Relaxed structures: amorphous Si59Al41 oxynitride with 29% N

A learned potential made each cell by melting and quenching, and DFT then relaxed it at 0 K.

A cell of the glass, with its volume free (Al16N18O43Si23), relaxed in r2SCAN+rVV10:
100
Lattice="10.5447 0 0 0 10.5447 0 0 0 10.5447" pbc="T T T"
N 6.619 3.827 0.265
Al 6.201 10.357 0.39
N 2.509 7.143 0.534
O 7.084 8.8 0.45
N 4.313 10.405 0.632
Si 1.11 8.169 0.741
N 1.509 9.806 0.742
Si 6.149 7.598 0.894
O 6.77 6.127 1.011
N 4.063 4.78 1.237
O 8.195 2.23 1.314
O 9.298 4.851 1.422
Al 9.764 1.451 1.596
Al 7.601 4.666 1.574
Si 2.786 5.834 1.624
O 1.315 5.166 1.804
Al 2.97 10.224 1.849
O 6.788 0.22 2.105
O 0.364 2.778 2.172
O 5.027 2.387 2.323
Si 10.534 4.412 2.3
O 0.49 7.845 2.262
N 5.564 8.124 2.38
Si 4.289 3.752 2.597
O 9.984 0.227 2.73
Al 6.673 1.966 2.775
Si 6.746 9.334 3.007
O 3.044 8.871 3.084
O 2.397 0.723 3.152
O 7.221 3.815 3.153
N 3.184 6.444 3.211
Al 9.914 9.137 3.176
Al 1.644 2.291 3.397
Si 4.27 7.801 3.423
O 2.834 3.64 3.464
N 8.205 8.634 3.476
Al 1.688 7.572 3.671
O 10.214 4.574 3.891
O 4.947 4.544 3.996
O 7.011 6.184 4.087
O 5.8 9.791 4.223
Si 6.566 4.699 4.417
O 6.526 1.746 4.528
N 0.732 8.879 4.585
Al 3.184 5.138 4.696
Al 1.604 0.036 4.772
Al 8.023 7.374 4.784
N 0.975 1.779 4.938
O 1.512 5.948 4.973
O 4.492 7.695 5.05
Si 10.528 5.321 5.324
N 9.609 6.754 5.512
Al 5.534 8.942 5.683
Si 5.678 1.427 5.824
O 4.08 1.813 5.87
Si 10.482 8.175 5.926
O 6.87 4.44 5.968
O 9.351 9.336 6.189
O 7.073 8.226 6.285
Si 0.479 2.414 6.37
O 3.625 4.768 6.373
N 2.432 10.178 6.454
N 10.423 4.105 6.581
O 5.529 10.444 6.567
O 9.797 1.543 6.927
Si 3.065 1.137 6.988
N 6.463 2.088 7.223
Si 8.175 9.056 7.244
N 1.839 2.224 7.437
N 0.744 7.942 7.443
Al 8.285 1.662 7.6
Al 6.693 3.864 7.599
Si 1.805 9.277 7.793
O 7.77 10.493 7.847
Si 3.817 4.891 7.946
Al 6.043 0.557 8.222
Si 9.863 4.232 8.263
O 3.981 0.878 8.421
O 8.681 8.091 8.412
O 5.417 4.815 8.49
O 3.26 6.304 8.492
O 9.72 5.806 8.577
Si 10.122 7.372 8.649
N 8.353 3.289 8.674
O 0.866 10.286 8.677
N 3.086 8.862 8.916
Si 1.869 2.847 9.001
O 3.171 3.819 8.997
O 0.485 3.666 9.244
O 5.597 9.714 9.173
Si 4.04 10.135 9.551
Si 3.441 7.381 9.669
O 6.838 1.219 9.874
O 1.956 1.686 10.146
O 0.057 7.753 10.135
Si 0.916 0.381 10.161
O 5.005 7.053 10.245
Si 7.585 2.638 10.302
O 10.011 0.986 10.49
Al 5.435 5.1 10.495

A cell of the glass, with its volume free (Al16N18O45Si24), relaxed in r2SCAN+rVV10:
103
Lattice="10.7105 0 0 0 10.7105 0 0 0 10.7105" pbc="T T T"
Al 9.995 3.417 0.234
O 5.775 3.037 0.546
O 0.302 7.721 0.526
Si 5.931 1.457 0.735
Al 4.636 4.355 0.845
Si 1.021 0.328 0.901
O 7.544 1.153 0.939
N 1.897 1.84 0.902
Si 1.528 8.628 0.86
O 2.744 7.638 1.173
N 10.09 0.487 1.271
O 8.679 6.927 1.28
N 4.933 6.239 1.545
Al 6.814 7.107 1.777
O 4.964 0.868 1.871
N 9.374 3.255 1.86
O 1.275 9.785 2.081
O 3.781 3.448 2.185
Al 8.513 1.708 2.336
Si 2.416 2.637 2.395
Si 3.592 6.988 2.408
O 6.435 8.647 2.567
Al 10.115 10.067 2.791
Si 9.181 6.86 2.884
Si 10.278 4.036 2.997
O 10.304 5.673 2.999
N 1.275 3.677 3.11
N 7.639 6.341 3.329
O 3.906 8.345 3.269
O 8.689 0.257 3.427
O 7.033 2.064 3.365
O 2.603 6.074 3.351
Al 4.629 1.15 3.526
N 9.808 8.337 3.486
O 2.752 1.41 3.566
Si 5.4 8.726 3.793
Si 2.016 4.821 4.21
Al 7.266 0.403 4.417
O 9.599 3.457 4.39
O 0.375 10.366 4.446
N 5.446 10.391 4.444
O 4.999 2.477 4.827
Al 6.727 3.061 4.762
Si 7.057 6.357 4.869
N 5.609 7.306 4.917
Si 10.597 8.806 4.904
Al 1.794 0.692 5.029
O 3.292 4.295 5.04
O 1.185 7.913 5.275
O 0.857 4.805 5.422
N 7.113 4.72 5.488
Si 10.529 3.545 5.714
O 7.391 1.72 5.768
N 2.832 10.053 5.767
O 0.586 2.085 5.913
Si 3.951 3.143 5.952
O 8.019 7.184 5.967
O 7.552 10.078 6.035
Al 4.594 10.305 6.219
Si 2.247 8.589 6.287
O 9.793 8.95 6.324
O 2.919 1.941 6.352
Si 5.017 7.342 6.524
Si 8.236 8.652 6.641
O 3.284 7.165 6.654
Si 7.996 4.46 6.898
Si 7.089 0.705 7.045
O 5.123 8.847 6.977
N 9.52 3.747 7.051
O 4.587 3.734 7.261
N 5.462 0.773 7.389
Al 1.513 2.002 7.484
O 5.621 6.249 7.504
N 1.733 8.526 7.946
O 1.134 0.455 8.098
O 7.555 8.724 8.084
O 8.158 1.015 8.182
N 7.288 3.955 8.302
Al 5.602 4.668 8.309
Si 2.696 7.192 8.328
Al 8.654 2.695 8.423
O 1.918 5.814 8.559
O 3.572 10.291 8.71
Si 1.97 9.989 8.791
Si 4.691 0.716 8.895
N 1.411 3.084 8.927
O 3.799 1.996 9.433
O 8.905 7.036 9.355
O 3.81 7.503 9.394
Si 1.409 4.673 9.572
Si 7.885 8.25 9.614
O 9.42 2.16 9.907
O 5.085 5.121 9.916
O 5.741 0.537 10.095
Si 2.513 2.606 10.158
O 8.476 9.567 10.296
N 10.702 4.959 10.406
Al 5.02 6.807 10.399
N 1.605 9.927 10.439
O 6.585 7.653 10.529
Al 8.835 0.502 10.589
O 2.739 4.212 10.636
Al 9.882 6.573 10.689

A cell of the glass, with its volume free (Al16N18O43Si23), relaxed in r2SCAN+rVV10:
100
Lattice="10.5335 0 0 0 10.5335 0 0 0 10.5335" pbc="T T T"
O 1.6 9.051 0.049
O 0.649 2.625 0.056
O 4.913 3.178 0.171
O 7.723 3.851 0.175
O 3.097 1.475 0.596
O 0.657 5.454 0.643
O 4.952 8.517 0.613
Si 6.272 3.686 0.897
Al 2.413 4.961 0.926
O 6.859 10.278 0.918
O 9.611 10.496 0.906
Si 7.452 6.26 0.969
Si 1.693 2.076 1.123
Al 8.01 0.96 1.236
Al 0.568 9.445 1.338
N 6.105 5.273 1.518
O 10.231 7.935 1.583
Si 6.211 8.989 1.562
O 8.814 5.708 1.727
Si 10.264 6.375 1.684
O 7.161 7.685 1.674
O 1.136 0.751 1.941
O 3.471 5.855 1.905
O 6.706 2.463 1.971
N 1.968 3.461 2.127
Si 4.793 5.367 2.703
O 8.278 0.809 3.027
O 0.547 6.06 3.119
O 1.439 9.185 3.104
N 5.989 9.369 3.215
N 4.698 3.715 3.262
Al 0.785 4.288 3.356
Si 1.596 0.277 3.483
Si 6.186 2.92 3.576
Al 3.101 2.965 3.604
Si 6.944 0.09 3.84
O 2.84 1.236 3.81
O 9.991 3.271 3.829
Al 1.013 7.68 4.096
Al 9.551 1.542 4.156
N 7.238 4.036 4.217
N 5.017 6.342 4.172
O 0.346 0.528 4.416
N 6.02 1.416 4.41
Al 6.005 8.007 4.414
O 2.09 4.336 4.542
O 7.503 7.006 4.754
O 2.539 7.41 4.842
Al 6.514 5.442 5.007
O 10.108 7.735 5.08
O 7.772 9.919 5.063
Al 8.719 3.693 5.18
Si 3.874 6.871 5.543
N 8.702 1.933 5.708
Si 8.87 6.953 5.725
N 9.199 5.283 6.045
Si 5.563 1.432 6.082
N 5.068 8.098 6.105
Si 2.284 4.402 6.183
Si 8.25 0.427 6.292
O 2.862 2.909 6.263
O 5.387 3.018 6.416
N 4.173 0.587 6.542
N 3.255 5.69 6.748
N 6.314 5.507 6.795
O 1.489 0.873 6.925
O 9.54 10.207 6.915
N 6.68 0.427 7.111
Si 2.935 1.545 7.145
O 0.957 4.482 7.076
O 8.144 7.603 7.126
Al 6.368 7.226 7.247
Al 4.934 9.642 7.321
Si 10.029 5.103 7.52
Si 5.907 4.093 7.565
Si 0.486 10.327 7.573
O 1.205 8.897 7.7
N 6.99 3.075 8.336
O 10.205 6.506 8.341
Si 3.457 5.554 8.542
O 4.75 4.594 8.64
O 5.936 8.278 8.604
O 3.207 2.106 8.666
Al 6.742 1.293 8.751
N 9.652 3.981 8.753
O 3.782 9.428 8.762
Al 8.826 7.5 8.851
O 0.203 0.446 9.041
Al 2.181 8.532 9.081
Si 8.312 3.172 9.335
N 3.443 7.048 9.297
O 8.86 9.147 9.344
O 5.309 0.878 9.588
O 2.345 4.685 9.586
Si 4.623 8.236 9.599
Si 9.391 0.046 9.811
Al 0.581 4.154 9.792
N 8.294 1.423 9.851
O 7.794 6.542 9.934
Si 4.149 1.893 9.979

A cell of the glass, with its volume free (Al16N18O43Si23), relaxed in r2SCAN+rVV10:
100
Lattice="10.506 0 0 0 10.506 0 0 0 10.506" pbc="T T T"
Si 0.273 0.798 0.01
O 3.988 7.696 0.041
O 1.616 1.705 0.104
Si 1.576 5.098 0.073
Si 4.701 0.947 0.227
Al 5.776 3.765 0.208
O 7.324 4.51 0.453
Si 6.56 8.737 0.694
N 2.657 4.034 0.892
O 6.477 7.012 0.919
N 1.303 6.354 1.142
O 5.494 10.284 1.136
Si 2.331 2.4 1.344
O 9.144 5.84 1.271
O 3.765 1.583 1.389
Al 2.869 7.382 1.377
N 0.009 0.111 1.549
O 2.23 8.933 1.791
O 5.242 4.074 1.889
Al 7.405 5.779 1.917
N 7.614 9.344 1.867
O 3.94 6.245 2.14
Si 3.666 4.691 2.169
Si 10.469 6.388 2.154
Si 0.766 9.285 2.287
O 9.063 2.421 2.437
N 10.116 8.025 2.479
Al 6.529 0.214 2.554
N 1.464 2.25 2.788
Al 10.389 1.438 2.956
O 6.563 2.043 2.961
Si 8.512 8.406 3
O 7.608 4.538 3.266
Si 7.93 2.956 3.388
Al 5.192 3.146 3.544
N 7.616 6.99 3.486
N 3.488 3.763 3.557
O 10.271 5.555 3.649
O 2.134 6.588 3.958
O 1.084 9.726 3.975
Si 2.538 2.484 4.057
O 6.194 10.182 4.138
O 3.443 1.129 4.263
N 8.78 9.281 4.449
Al 8.694 5.831 4.536
O 3.607 8.731 4.692
N 10.081 1.071 4.823
Al 2.767 10.174 4.882
O 8.215 2.884 4.99
O 4.742 6.437 4.983
Al 6.363 6.934 4.968
Si 3.285 7.176 5.01
Si 10.267 9.918 5.035
O 5.557 3.358 5.196
Al 0.964 6.132 5.217
Si 7.298 9.75 5.203
O 1.914 2.699 5.537
O 9.808 6.824 5.72
Si 8.84 1.638 5.819
O 7.45 5.716 5.891
O 6.689 8.406 5.933
O 7.715 0.479 6.173
N 2.261 6.902 6.346
O 0.799 4.748 6.53
N 0.243 9.251 6.536
O 2.555 0.101 6.735
Si 5.131 3.264 6.725
Si 1.951 3.579 6.856
Si 9.82 7.874 7.048
O 5.003 1.738 7.161
O 9.301 2.138 7.273
N 3.599 4.011 7.288
Si 7.352 5.285 7.536
O 4.971 9.292 7.547
Al 4.205 0.333 7.573
O 6.285 4.041 7.596
O 8.463 8.333 7.714
Si 1.393 9.821 7.746
Al 6.662 8.391 7.833
Si 2.192 7.134 7.999
O 1.132 2.864 8.091
O 0.295 7.008 8.087
Al 0.094 5.186 8.202
O 6.555 6.551 8.237
O 4.098 6.775 8.205
Si 10.366 1.857 8.429
N 8.777 5 8.381
Si 3.752 5.193 8.512
N 2.302 8.698 8.608
N 0.478 0.291 8.809
N 2.127 5.567 8.984
Al 4.115 8.856 9.17
O 3.998 0.22 9.448
N 6.131 8.676 9.602
O 4.862 4.995 9.759
Al 5.492 6.801 9.811
O 9.69 1.969 9.94
O 0.132 4.526 10.018
Al 8.891 4.803 10.226
O 5.686 2.117 10.253

A cell of the glass, with its volume free (Al16N18O45Si24), relaxed in r2SCAN+rVV10:
103
Lattice="10.6357 0 0 0 10.6357 0 0 0 10.6357" pbc="T T T"
Si 0.335 3.431 0.033
O 4.631 8.773 0.044
Si 4.868 4.356 0.202
Si 2.374 1.348 0.316
O 1.406 10.624 0.363
N 10.147 8.169 0.504
N 6.327 0.299 0.708
Si 1.106 9.06 0.689
N 1.608 2.766 0.926
Si 5.343 1.605 1.036
O 3.773 1.157 1.113
O 9.859 3.956 1.065
O 6.193 7.066 1.134
Si 4.956 8.091 1.449
O 8.045 9.075 1.471
Si 7.017 5.749 1.585
N 1.235 5.97 1.551
N 4.132 4.3 1.692
Al 2.264 4.264 1.918
O 3.725 7.224 1.953
Al 9.199 7.943 2.123
Si 6.865 10.062 2.053
N 8.565 6.161 2.326
N 1.524 8.772 2.307
Si 2.178 7.194 2.413
O 5.725 2.396 2.463
Al 10.157 4.98 2.463
O 5.625 9.087 2.553
N 6.389 5.046 3.025
Si 5.058 3.931 3.225
N 7.476 0.319 3.361
O 10.297 0.688 3.444
N 1.025 4.113 3.426
O 2.004 0.823 3.592
Al 0.905 9.941 3.605
N 9.612 8.859 3.734
O 4.584 0.663 3.994
Si 7.678 5.468 4.05
O 2.314 6.669 3.951
Si 8.969 10.496 3.994
Al 6.147 1.399 4.112
Al 0.887 2.272 4.056
O 8.827 4.204 4.079
O 3.775 4.402 4.139
O 10.51 6.366 4.254
Si 1.277 5.528 4.433
Si 3.228 1.039 4.651
O 5.702 3.018 4.751
Si 9.585 7.608 4.899
N 8.13 6.774 5.094
O 2.578 2.432 5.214
O 1.257 9.672 5.299
O 10.484 2.575 5.414
Si 9.214 3.484 5.538
O 8.927 0.035 5.616
Al 3.12 4.044 5.727
O 6.915 4.943 5.791
O 6.393 0.611 5.96
O 7.967 2.525 6.013
O 1.67 5.146 5.957
O 3.372 0.21 6.147
O 10.043 7.967 6.39
Si 7.925 0.93 6.49
Al 5.952 3.589 6.51
O 9.361 4.726 6.604
Si 8.069 5.83 6.573
Si 1.854 10.222 6.659
O 4.405 4.718 6.781
Al 4.976 0.542 7.044
O 1.021 0.835 7.311
O 4.825 2.288 7.329
O 1.728 3.462 7.657
O 2.281 9.184 7.751
Al 1.204 5.166 7.919
Si 9.649 7.606 7.939
O 8.229 0.867 8.026
O 2.761 6.296 8.022
N 8.185 6.673 8.019
O 6.716 3.904 8.143
Si 4.236 5.605 8.185
Si 1.43 2.022 8.338
O 5.354 6.709 8.445
N 0.376 6.79 8.516
O 5.335 10.365 8.452
Al 1.961 7.769 8.565
O 9.504 8.985 8.744
Al 4.177 2.7 8.939
N 2.749 1.618 9.298
Al 6.847 6.865 9.288
Al 9.045 1.365 9.448
O 0.059 2.255 9.375
N 3.989 4.51 9.421
Si 6.962 3.541 9.688
O 0.725 4.754 9.75
O 7.289 8.573 9.818
Al 5.84 9.774 9.947
O 8.274 2.77 10.041
N 5.506 2.725 10.347
O 1.901 7.99 10.317
Si 8.873 9.146 10.291
O 9.159 0.07 10.535
Al 0.594 6.523 10.473
N 6.653 5.028 10.621

A cell of the glass, with its volume free (Al17N17O44Si22), relaxed in r2SCAN+rVV10:
100
Lattice="10.5204 0 0 0 10.5204 0 0 0 10.5204" pbc="T T T"
O 8.422 10.325 0.136
O 8.234 5.821 0.154
O 5.965 7.496 0.195
Al 0.751 1.658 0.433
O 9.58 2.3 0.382
Si 5.521 2.909 0.829
O 6.928 2.053 0.861
Si 9.84 9.789 0.948
Al 6.8 0.197 0.976
O 9.592 8.162 1.014
N 5.81 4.56 1.165
O 0.506 4.453 1.404
Si 1.861 5.301 1.437
Si 7.347 5.305 1.427
N 2.549 9.128 1.4
O 1.951 1.569 1.812
Si 5.902 7.68 1.774
Al 8.475 2.282 1.946
O 3.186 4.458 1.934
O 4.674 2.193 2.063
O 8.293 4.126 2.073
N 4.396 6.906 2.08
Si 4.623 5.2 2.277
Si 2.959 7.758 2.34
N 7.136 6.709 2.38
N 6.025 9.339 2.361
N 10.274 10.491 2.442
N 1.668 6.659 2.528
Al 1.666 10.323 2.594
O 7.645 0.736 2.7
Si 3.27 1.91 2.794
Al 9.982 4.355 2.825
O 3.355 0.331 3.32
O 9.64 2.685 3.388
Si 7.176 9.95 3.635
O 5.139 4.853 3.738
Al 4.625 9.708 3.693
Al 8.185 7.161 3.776
O 1.046 4.573 3.938
N 9.618 5.974 3.866
O 3.374 8.419 3.88
Si 0.807 6.208 3.96
N 8.535 8.987 4.039
O 2.921 2.614 4.14
Si 9.943 10.033 4.091
O 1.039 9.5 4.257
N 5.971 10.139 4.866
Al 2.072 3.732 5.087
O 7.325 6.177 5.075
Al 9.721 2.499 5.163
Al 5.639 5.58 5.193
Al 2.148 8.435 5.208
O 1.266 6.99 5.251
N 9.835 0.671 5.399
Al 8.81 5.376 5.518
O 3.179 4.892 5.701
O 8.467 3.664 5.795
O 4.967 7.007 5.947
O 0.69 3.109 6.039
O 6.637 1.848 6.152
Si 6.021 0.428 6.367
O 5.538 4.297 6.548
O 2.774 8.992 6.692
O 9.458 6.019 6.945
Si 10.412 0.464 7.005
Al 7.036 3.316 6.951
O 1.57 0.668 7.127
Si 3.858 4.438 7.089
N 4.593 0.34 7.392
Si 5.023 6.886 7.538
Si 2.94 10.345 7.509
N 3.021 3.104 7.643
O 9.816 9.71 7.748
Al 1.133 2.876 7.835
O 6.951 10.294 7.763
O 1.507 5.923 7.893
O 10.04 1.749 7.981
Si 10.417 5.645 8.127
O 3.962 5.766 8.065
O 6.413 6.207 8.219
N 5.252 8.323 8.426
O 7.619 3.156 8.561
O 10.374 4.059 8.56
Si 5.461 9.964 8.62
Al 8.42 9.72 8.759
O 2.977 0.014 9.229
Al 3.311 2.202 9.17
Al 9.173 2.852 9.173
Si 6.556 7.464 9.234
Si 1.623 6.695 9.343
N 8.1 8.053 9.254
O 2.16 8.209 9.351
N 10.448 6.622 9.523
O 1.625 2.374 9.634
O 4.692 2.598 10.035
O 5.752 10.4 10.124
Si 9.095 7.177 10.298
Si 2.061 9.51 10.316
O 2.353 5.865 10.516
N 0.595 10.348 10.473
